Relaxed structures: Fm-3m Al(111) on Pm-3m Pd3Sn(111)

4 cells of Al(111) on 1 of Pd3Sn(111), with [1-10] along [10-1]; the film is strained by +0.4% and +0.4% in the plane and −0.1% along its normal. The learned potential PET-MAD placed the film on the substrate, for up to three pairs of terminations. DFT then relaxed up to 6 Å on each side of the interface, with the rest of the substrate held and the rest of the film rigid, and the same atoms of each slab alone.

The interface (Al24Pd15Sn5), relaxed in r2SCAN+rVV10:
44
Lattice="5.647 0 0 -2.8235 4.8905 0 0 0 36" pbc="T T F"
Sn -0.003 3.262 6.578
Pd 1.412 0.815 6.668
Pd 4.245 0.813 6.675
Pd 2.825 3.265 6.668
Pd 1.4 2.45 8.918
Pd -1.41 2.452 8.922
Sn -2.82 4.889 8.899
Pd -0.001 4.886 8.923
Pd 0 1.63 11.204
Sn 2.824 1.63 11.204
Pd -1.412 4.075 11.204
Pd 1.412 4.075 11.204
Pd 1.43 0.828 13.507
Pd 4.207 0.83 13.506
Pd 2.819 3.234 13.506
Sn -0.006 3.261 13.505
Sn 2.817 4.888 15.585
Pd 2.817 0.004 15.987
Pd 1.417 2.437 15.99
Pd 4.223 2.438 15.989
Al -0.005 1.638 18.008
Al 2.819 1.625 17.982
Al -1.402 4.062 18.006
Al 1.396 4.064 18.008
Al 1.417 0.808 20.279
Al 4.229 0.81 20.281
Al 2.825 3.247 20.279
Al 0.001 3.252 20.284
Al -1.395 2.427 22.588
Al 1.429 2.427 22.588
Al -2.806 4.872 22.588
Al 0.017 4.872 22.588
Al 0.017 1.612 24.881
Al 2.841 1.612 24.881
Al -1.395 4.057 24.881
Al 1.429 4.057 24.881
Al 1.431 0.793 27.171
Al 4.254 0.793 27.171
Al 0.019 3.238 27.171
Al 2.842 3.238 27.171
Al -1.396 2.418 29.484
Al 1.427 2.418 29.484
Al -2.808 4.863 29.484
Al 0.015 4.863 29.484

The strained slab of Fm-3m Al(111) alone (Al24), relaxed in r2SCAN+rVV10:
24
Lattice="5.647 0 0 -2.8235 4.8905 0 0 0 25.6" pbc="T T F"
Al -0.003 1.627 7.051
Al 2.82 1.627 7.051
Al -1.415 4.072 7.051
Al 1.409 4.072 7.051
Al 1.41 0.809 9.364
Al 4.233 0.809 9.364
Al -0.002 3.255 9.364
Al 2.822 3.255 9.364
Al 1.407 2.44 11.654
Al 4.23 2.44 11.654
Al -0.005 4.885 11.654
Al 2.819 4.885 11.654
Al -0.005 1.625 13.947
Al 2.819 1.625 13.947
Al -1.417 4.07 13.947
Al 1.407 4.07 13.947
Al 1.408 0.805 16.236
Al 4.232 0.805 16.236
Al -0.003 3.251 16.236
Al 2.82 3.251 16.236
Al 1.405 2.431 18.549
Al 4.229 2.431 18.549
Al -0.007 4.876 18.549
Al 2.817 4.876 18.549
